Relaxed structures: P-3m1 BaMg2P2(10-11) on I-42d CuInS2(103)

3 cells of BaMg2P2(10-11) on 2 of CuInS2(103), with [01-1-1] along [3-1-1]; the film is strained by +2.9% and −3.8% in the plane and +0.4% along its normal. The learned potential PET-MAD placed the film on the substrate, for up to three pairs of terminations. DFT then relaxed up to 6 Å on each side of the interface, with the rest of the substrate held and the rest of the film rigid, and the same atoms of each slab alone.

The interface (21 Ba, 32 Cu, 32 In, 42 Mg, 42 P and 64 S atoms), relaxed in r2SCAN+rVV10:
233
Lattice="2.7485 9.9401 0 -10.9942 0 0 0 0 60.48" pbc="T T F"
S -4.017 9.697 6.658
S 1.48 9.697 6.658
Cu -8.181 1.105 7.443
Cu -2.684 1.105 7.443
S -3.942 6.146 7.432
S 1.555 6.146 7.432
Cu -5.088 8.055 7.779
Cu 0.409 8.055 7.779
In -5.109 4.387 8.46
In 0.388 4.387 8.46
S -9.578 2.138 8.66
S -4.081 2.138 8.66
In -5.596 0.118 8.756
In -0.099 0.118 8.756
S -6.872 8.059 9.162
S -1.375 8.059 9.162
Cu -8.44 6.288 9.468
Cu -2.943 6.288 9.468
S -7.039 4.421 10
S -1.542 4.421 10
Cu -8.148 2.458 10.464
Cu -2.651 2.458 10.464
S -6.837 0.634 10.884
S -1.34 0.634 10.884
In -5.518 8.569 11.167
In -0.021 8.569 11.167
S -3.959 6.65 11.534
S 1.538 6.65 11.534
In -5.497 4.74 11.95
In 0 4.74 11.95
S -9.62 2.693 12.244
S -4.123 2.693 12.244
Cu -5.497 0.91 12.717
Cu 0 0.91 12.717
S -7.031 8.935 13.101
S -1.534 8.935 13.101
Cu -8.246 7.02 13.485
Cu -2.748 7.02 13.485
S -6.871 5.238 13.958
S -1.374 5.238 13.958
In -8.246 3.19 14.252
In -2.748 3.19 14.252
S -6.712 1.275 14.636
S -1.215 1.275 14.636
In -5.497 9.3 15.02
In 0 9.3 15.02
S -4.123 7.253 15.314
S 1.374 7.253 15.314
Cu -5.497 5.47 15.787
Cu 0 5.47 15.787
S -9.78 3.555 16.171
S -4.282 3.555 16.171
Cu -5.497 1.64 16.555
Cu 0 1.64 16.555
S -6.871 9.798 17.028
S -1.374 9.798 17.028
In -8.246 7.75 17.322
In -2.748 7.75 17.322
S -6.712 5.835 17.706
S -1.215 5.835 17.706
In -8.246 3.92 18.09
In -2.748 3.92 18.09
S -6.871 1.873 18.384
S -1.374 1.873 18.384
Cu -8.246 0.09 18.857
Cu -2.748 0.09 18.857
S -4.282 8.115 19.241
S 1.215 8.115 19.241
Cu -5.497 6.2 19.625
Cu 0 6.2 19.625
S -9.62 4.418 20.097
S -4.123 4.418 20.097
In -5.497 2.37 20.392
In 0 2.37 20.392
S -9.46 0.455 20.776
S -3.963 0.455 20.776
In -8.246 8.48 21.16
In -2.748 8.48 21.16
S -6.871 6.433 21.454
S -1.374 6.433 21.454
Cu -8.246 4.65 21.927
Cu -2.748 4.65 21.927
S -7.031 2.735 22.311
S -1.534 2.735 22.311
Cu -8.246 0.82 22.695
Cu -2.748 0.82 22.695
S -4.123 8.978 23.167
S 1.374 8.978 23.167
In -5.497 6.93 23.462
In 0 6.93 23.462
S -9.46 5.015 23.846
S -3.963 5.015 23.846
In -5.497 3.1 24.229
In 0 3.1 24.229
S -9.62 1.053 24.524
S -4.123 1.053 24.524
Cu -8.246 9.21 24.997
Cu -2.748 9.21 24.997
S -7.026 7.315 25.346
S -1.603 7.259 25.346
Cu -8.165 5.368 25.712
Cu -2.754 5.316 25.789
S -1.394 3.526 26.242
S -6.833 3.602 26.266
In -8.187 1.55 26.515
In -2.836 1.521 26.602
S 1.431 9.504 26.815
S -3.89 9.602 26.996
In -5.429 7.644 27.201
In -0.116 7.585 27.296
S 1.389 5.641 27.447
S -4.198 5.531 27.566
Cu 0.137 3.81 27.94
Cu -5.681 3.879 28.28
S -9.709 1.891 28.444
Cu -7.993 9.776 28.444
S -4.34 1.973 28.624
Cu -2.666 9.911 28.971
S -6.761 8.016 29.187
S -1.447 8.036 29.376
S -1.241 4.384 29.749
In -3.105 6.164 29.68
In -8.893 6.467 29.753
S -6.984 4.194 30.134
S -1.071 0.236 30.217
In -2.371 2.236 30.161
In -8.438 2.274 30.571
S -6.729 0.083 31.018
Mg -5.61 8.096 31.372
P -4.331 5.896 31.95
Mg -2.013 4.725 32.058
Ba -0.068 8.855 32.241
Mg -0.006 0.995 32.274
Ba -5.386 2.738 32.466
P -2.237 2.293 32.848
Ba -8.232 5.661 32.855
P -7.522 8.659 32.943
P -9.035 2.519 33.073
P -3.3 9.631 33.109
P -0.451 6.05 33.395
Mg -2.902 7.013 33.774
Mg -8.48 0.139 33.997
Mg -0.241 3.613 34.032
Mg -2.575 1.955 35.365
Mg -8.048 8.59 35.376
Mg -5.3 5.315 35.572
P -4.901 2.927 36.066
P -7.622 6.181 36.14
P 0.614 9.536 36.133
Ba -2.692 9.8 36.226
Ba -8.235 3.103 36.284
Ba 0.011 6.485 36.362
P -3.402 6.712 36.412
P -0.645 3.351 36.542
P -8.855 0.063 36.563
Mg -0.24 0.972 37.306
Mg -2.988 4.285 37.306
Mg -5.737 7.598 37.306
Mg -5.255 2.674 38.712
Mg -8.003 5.987 38.712
Mg 0.242 9.301 38.712
P -4.87 0.273 39.51
P -7.618 3.586 39.51
P 0.627 6.9 39.51
Ba -8.239 0.504 39.7
Ba 0.007 3.817 39.7
Ba -2.742 7.131 39.7
P -0.615 0.732 39.893
P -3.364 4.046 39.893
P -6.112 7.359 39.893
Mg -2.976 1.643 40.694
Mg -5.724 4.957 40.694
Mg -8.473 8.27 40.694
Mg -5.242 0.033 42.099
Mg -7.99 3.346 42.099
Mg 0.255 6.659 42.099
P -7.605 0.945 42.897
P 0.64 4.258 42.897
P -2.108 7.571 42.897
Ba 0.019 1.176 43.088
Ba -2.729 4.489 43.088
Ba -5.478 7.803 43.088
P -3.351 1.404 43.28
P -6.1 4.718 43.28
P 2.146 8.031 43.28
Mg -5.711 2.315 44.081
Mg -8.46 5.629 44.081
Mg -0.214 8.942 44.081
Mg -7.978 0.705 45.487
Mg 0.268 4.018 45.487
Mg -2.481 7.331 45.487
P -10.341 1.617 46.285
P -2.096 4.93 46.285
P -4.844 8.243 46.285
Ba -2.716 1.848 46.475
Ba -5.465 5.161 46.475
Ba -8.213 8.475 46.475
P -6.087 2.076 46.668
P -8.836 5.389 46.668
P -0.59 8.703 46.668
Mg -8.447 2.987 47.468
Mg -0.202 6.301 47.468
Mg -2.95 9.614 47.468
Mg 0.281 1.377 48.874
Mg -2.468 4.69 48.874
Mg -5.216 8.003 48.874
P -2.076 2.28 49.622
P -4.824 5.594 49.622
P -7.573 8.907 49.622
Ba -5.459 2.502 49.839
Ba -8.208 5.816 49.839
Ba 0.038 9.129 49.839
P -8.83 2.737 50.1
P -0.584 6.05 50.1
P -3.333 9.364 50.1
Mg -8.451 0.327 50.867
Mg -0.206 3.64 50.867
Mg -2.954 6.954 50.867
Mg -2.525 1.979 52.152
Mg -5.273 5.292 52.152
Mg -8.022 8.605 52.152
P -4.836 2.919 52.986
P -7.584 6.233 52.986
P 0.661 9.546 52.986
Ba -8.167 3.189 53.34
Ba 0.079 6.503 53.34
Ba -2.67 9.816 53.34
P -8.861 0.103 53.45
P -0.615 3.416 53.45
P -3.364 6.73 53.45
Mg -0.206 1.009 53.868
Mg -2.954 4.322 53.868
Mg -5.703 7.635 53.868

The strained slab of P-3m1 BaMg2P2(10-11) alone (21 Ba, 42 Mg and 42 P atoms), relaxed in r2SCAN+rVV10:
105
Lattice="2.7485 9.9401 0 -10.9942 0 0 0 0 34.56" pbc="T T F"
Mg 0.247 1.345 6.503
Mg -2.501 4.658 6.503
Mg -5.249 7.972 6.501
P -2.088 2.253 6.923
P -4.837 5.565 6.923
P -7.585 8.879 6.923
Ba -5.537 2.482 7.026
Ba -8.283 5.795 7.029
Ba -0.038 9.108 7.026
P -8.862 2.752 7.383
P -0.617 6.065 7.384
P -3.365 9.38 7.383
Mg -8.426 0.377 8.217
Mg -0.181 3.691 8.216
Mg -2.93 7.004 8.217
Mg -2.499 2.03 9.504
Mg -5.247 5.343 9.504
Mg -7.996 8.657 9.505
P -4.869 2.933 10.272
P -7.617 6.246 10.272
P 0.628 9.559 10.272
Ba -8.238 3.168 10.531
Ba 0.007 6.482 10.531
Ba -2.74 9.795 10.531
P -8.874 0.077 10.748
P -0.628 3.39 10.748
P -3.377 6.704 10.748
Mg -0.235 0.981 11.497
Mg -2.984 4.294 11.497
Mg -5.733 7.607 11.497
Mg -5.25 2.683 12.903
Mg -7.999 5.997 12.903
Mg 0.247 9.31 12.903
P -4.865 0.282 13.701
P -7.614 3.595 13.701
P 0.632 6.909 13.701
Ba -8.235 0.513 13.891
Ba 0.011 3.826 13.891
Ba -2.738 7.14 13.891
P -0.611 0.741 14.084
P -3.36 4.055 14.084
P -6.108 7.368 14.084
Mg -2.971 1.653 14.885
Mg -5.72 4.966 14.885
Mg -8.468 8.279 14.885
Mg -5.237 0.042 16.291
Mg -7.986 3.355 16.291
Mg 0.26 6.668 16.291
P -7.601 0.954 17.088
P 0.645 4.267 17.088
P -2.104 7.58 17.088
Ba 0.024 1.185 17.279
Ba -2.725 4.498 17.279
Ba -5.473 7.812 17.279
P -3.347 1.413 17.472
P -6.096 4.727 17.472
P 2.15 8.04 17.472
Mg -5.707 2.324 18.272
Mg -8.456 5.638 18.272
Mg -0.21 8.951 18.272
Mg -7.973 0.714 19.678
Mg 0.272 4.027 19.678
Mg -2.476 7.34 19.678
P -10.337 1.626 20.476
P -2.091 4.939 20.476
P -4.84 8.252 20.476
Ba -2.712 1.857 20.666
Ba -5.461 5.17 20.666
Ba -8.209 8.483 20.666
P -6.083 2.085 20.859
P -8.831 5.399 20.859
P -0.586 8.712 20.859
Mg -8.443 2.996 21.66
Mg -0.197 6.31 21.66
Mg -2.946 9.623 21.66
Mg 0.285 1.385 23.065
Mg -2.463 4.699 23.065
Mg -5.212 8.012 23.065
P -2.072 2.289 23.814
P -4.82 5.603 23.814
P -7.569 8.916 23.814
Ba -5.455 2.511 24.03
Ba -8.203 5.825 24.03
Ba 0.042 9.138 24.03
P -8.825 2.746 24.291
P -0.58 6.059 24.291
P -3.328 9.373 24.291
Mg -8.447 0.336 25.058
Mg -0.201 3.649 25.058
Mg -2.95 6.963 25.058
Mg -2.52 1.988 26.343
Mg -5.269 5.301 26.343
Mg -8.018 8.614 26.343
P -4.832 2.928 27.177
P -7.58 6.242 27.177
P 0.665 9.555 27.177
Ba -8.163 3.198 27.531
Ba 0.083 6.512 27.531
Ba -2.666 9.825 27.531
P -8.857 0.112 27.641
P -0.611 3.425 27.641
P -3.359 6.739 27.641
Mg -0.202 1.018 28.059
Mg -2.95 4.331 28.059
Mg -5.699 7.644 28.059

The interface (21 Ba, 32 Cu, 32 In, 42 Mg, 42 P and 64 S atoms), relaxed in r2SCAN+rVV10:
233
Lattice="2.7485 9.9401 0 -10.9942 0 0 0 0 60.48" pbc="T T F"
S -9.379 1.602 6.584
S -3.882 1.602 6.584
S -6.735 7.577 7.399
S -1.238 7.577 7.399
In -7.826 9.812 7.535
In -2.329 9.812 7.535
S -6.943 3.594 8.286
S -1.446 3.594 8.286
In -7.899 5.795 8.514
In -2.402 5.795 8.514
Cu -8.471 1.773 8.61
Cu -2.974 1.773 8.61
S -4.271 9.82 9.088
S 1.226 9.82 9.088
Cu -5.618 7.92 9.381
Cu -0.121 7.92 9.381
S -4.265 6.123 10.04
S 1.232 6.123 10.04
In -5.502 3.933 10.241
In -0.005 3.933 10.241
S -9.449 2.067 10.678
S -3.952 2.067 10.678
In -5.54 0.182 11.051
In -0.043 0.182 11.051
S -6.875 8.098 11.327
S -1.378 8.098 11.327
Cu -8.242 6.288 11.778
Cu -2.745 6.288 11.778
S -7.031 4.375 12.198
S -1.534 4.375 12.198
Cu -8.246 2.46 12.582
Cu -2.748 2.46 12.582
S -6.871 0.678 13.055
S -1.374 0.678 13.055
In -5.497 8.57 13.349
In 0 8.57 13.349
S -3.963 6.655 13.733
S 1.534 6.655 13.733
In -5.497 4.74 14.117
In 0 4.74 14.117
S -9.62 2.693 14.411
S -4.123 2.693 14.411
Cu -5.497 0.91 14.884
Cu 0 0.91 14.884
S -7.031 8.935 15.268
S -1.534 8.935 15.268
Cu -8.246 7.02 15.652
Cu -2.748 7.02 15.652
S -6.871 5.238 16.124
S -1.374 5.238 16.124
In -8.246 3.19 16.419
In -2.748 3.19 16.419
S -6.712 1.275 16.803
S -1.215 1.275 16.803
In -5.497 9.3 17.186
In 0 9.3 17.186
S -4.123 7.253 17.481
S 1.374 7.253 17.481
Cu -5.497 5.47 17.954
Cu 0 5.47 17.954
S -9.78 3.555 18.338
S -4.282 3.555 18.338
Cu -5.497 1.64 18.721
Cu 0 1.64 18.721
S -6.871 9.798 19.194
S -1.374 9.798 19.194
In -8.246 7.75 19.489
In -2.748 7.75 19.489
S -6.712 5.835 19.873
S -1.215 5.835 19.873
In -8.246 3.92 20.256
In -2.748 3.92 20.256
S -6.871 1.873 20.551
S -1.374 1.873 20.551
Cu -8.246 0.09 21.024
Cu -2.748 0.09 21.024
S -4.282 8.115 21.408
S 1.215 8.115 21.408
Cu -5.497 6.2 21.791
Cu 0 6.2 21.791
S -9.62 4.418 22.264
S -4.123 4.418 22.264
In -5.497 2.37 22.559
In 0 2.37 22.559
S -9.46 0.455 22.943
S -3.963 0.455 22.943
In -8.246 8.48 23.326
In -2.748 8.48 23.326
S -6.871 6.433 23.621
S -1.374 6.433 23.621
Cu -8.246 4.65 24.094
Cu -2.748 4.65 24.094
S -7.031 2.735 24.478
S -1.534 2.735 24.478
Cu -8.246 0.82 24.861
Cu -2.748 0.82 24.861
S -4.123 8.978 25.334
S 1.374 8.978 25.334
In -5.546 6.959 25.704
In -0.062 6.965 25.697
S -3.979 5.044 25.978
S -9.441 5.089 26.006
In 0.093 3.115 26.328
In -5.482 3.125 26.364
S -4.201 1.02 26.608
S -9.608 1.01 26.66
Cu -8.193 9.136 27.138
Cu -2.866 9.224 27.27
S -1.617 7.324 27.563
S -6.999 7.28 27.712
Cu -2.862 5.434 27.947
Cu -8.515 5.529 28.103
S -6.997 3.686 28.269
S -1.335 3.719 28.264
In -2.601 1.584 28.442
In -8.129 1.49 28.614
S 1.464 9.509 28.956
S -4.03 9.447 29.341
Cu -5.115 3.809 29.437
Cu 0.56 4.088 29.46
In -0.495 7.93 29.806
S -3.983 5.632 29.916
In -5.632 7.464 29.861
S 1.344 6.067 29.975
S -4.28 1.87 30.163
S -9.742 2.111 30.339
Cu -0.357 0.565 30.703
Cu -2.331 9.784 30.941
Mg -8.78 7.867 31.871
Mg -5.573 4.698 32.058
Mg -3.023 1.52 32.236
P -6.267 7.223 32.399
Ba -8.232 0.454 32.608
Ba -2.712 6.86 32.73
Ba 0.055 3.642 32.758
P -0.751 0.422 32.869
P -3.31 3.855 33.04
P -7.482 3.437 33.242
P -2.183 9.939 33.222
P 0.542 6.671 33.357
Mg -8.056 5.784 33.95
Mg -5.24 2.526 34.102
Mg 0.159 9.049 34.08
Mg -0.221 0.791 35.386
Mg -5.686 7.471 35.387
Mg -2.923 4.123 35.476
P -3.37 6.54 36.147
P -6.103 9.848 36.1
P -0.57 3.194 36.173
Ba -8.238 2.979 36.327
Ba -0.011 6.272 36.401
Ba -2.777 9.594 36.354
P -7.562 6.093 36.505
P 0.637 9.371 36.604
P -4.848 2.723 36.65
Mg -2.488 1.842 37.355
Mg -5.236 5.155 37.355
Mg -7.985 8.469 37.355
Mg -8.467 0.139 38.761
Mg -0.221 3.452 38.761
Mg -2.97 6.766 38.761
P -8.852 2.54 39.559
P -0.606 5.854 39.559
P -3.355 9.167 39.559
Ba -5.483 2.309 39.75
Ba -8.231 5.623 39.75
Ba 0.015 8.936 39.75
P -2.112 2.081 39.942
P -4.861 5.394 39.942
P -7.609 8.708 39.942
Mg 0.248 1.17 40.743
Mg -2.5 4.483 40.743
Mg -5.249 7.797 40.743
Mg -8.48 2.781 42.149
Mg -0.234 6.094 42.149
Mg -2.983 9.407 42.149
P -6.116 1.869 42.946
P -8.865 5.182 42.946
P -0.619 8.495 42.946
Ba -2.747 1.637 43.137
Ba -5.495 4.951 43.137
Ba -8.244 8.264 43.137
P -10.37 1.409 43.33
P -2.125 4.723 43.33
P -4.873 8.036 43.33
Mg -8.01 0.498 44.13
Mg 0.236 3.811 44.13
Mg -2.513 7.125 44.13
Mg -5.744 2.109 45.536
Mg -8.492 5.422 45.536
Mg -0.247 8.736 45.536
P -3.38 1.197 46.334
P -6.129 4.51 46.334
P 2.117 7.823 46.334
Ba -0.011 0.965 46.524
Ba -2.759 4.279 46.524
Ba -5.508 7.592 46.524
P -7.635 0.737 46.717
P 0.611 4.051 46.717
P -2.138 7.364 46.717
Mg -8.023 3.139 47.518
Mg 0.223 6.453 47.518
Mg -2.526 9.766 47.518
Mg -3.008 1.437 48.923
Mg -5.757 4.75 48.923
Mg -8.505 8.064 48.923
P -0.651 0.533 49.672
P -3.4 3.846 49.672
P -6.149 7.16 49.672
Ba -8.262 0.311 49.889
Ba -0.017 3.624 49.889
Ba -2.765 6.938 49.889
P -4.892 0.076 50.149
P -7.64 3.39 50.149
P 0.605 6.703 50.149
Mg -5.27 2.486 50.916
Mg -8.019 5.8 50.916
Mg 0.227 9.113 50.916
Mg -0.203 0.835 52.202
Mg -2.951 4.148 52.202
Mg -5.7 7.461 52.202
P -0.64 3.207 53.035
P -3.388 6.521 53.035
P -6.137 9.834 53.035
Ba -8.303 2.937 53.39
Ba -0.057 6.251 53.39
Ba -2.806 9.564 53.39
P -4.861 2.71 53.499
P -7.609 6.024 53.499
P 0.636 9.337 53.499
Mg -2.522 1.805 53.917
Mg -5.27 5.118 53.917
Mg -8.019 8.431 53.917
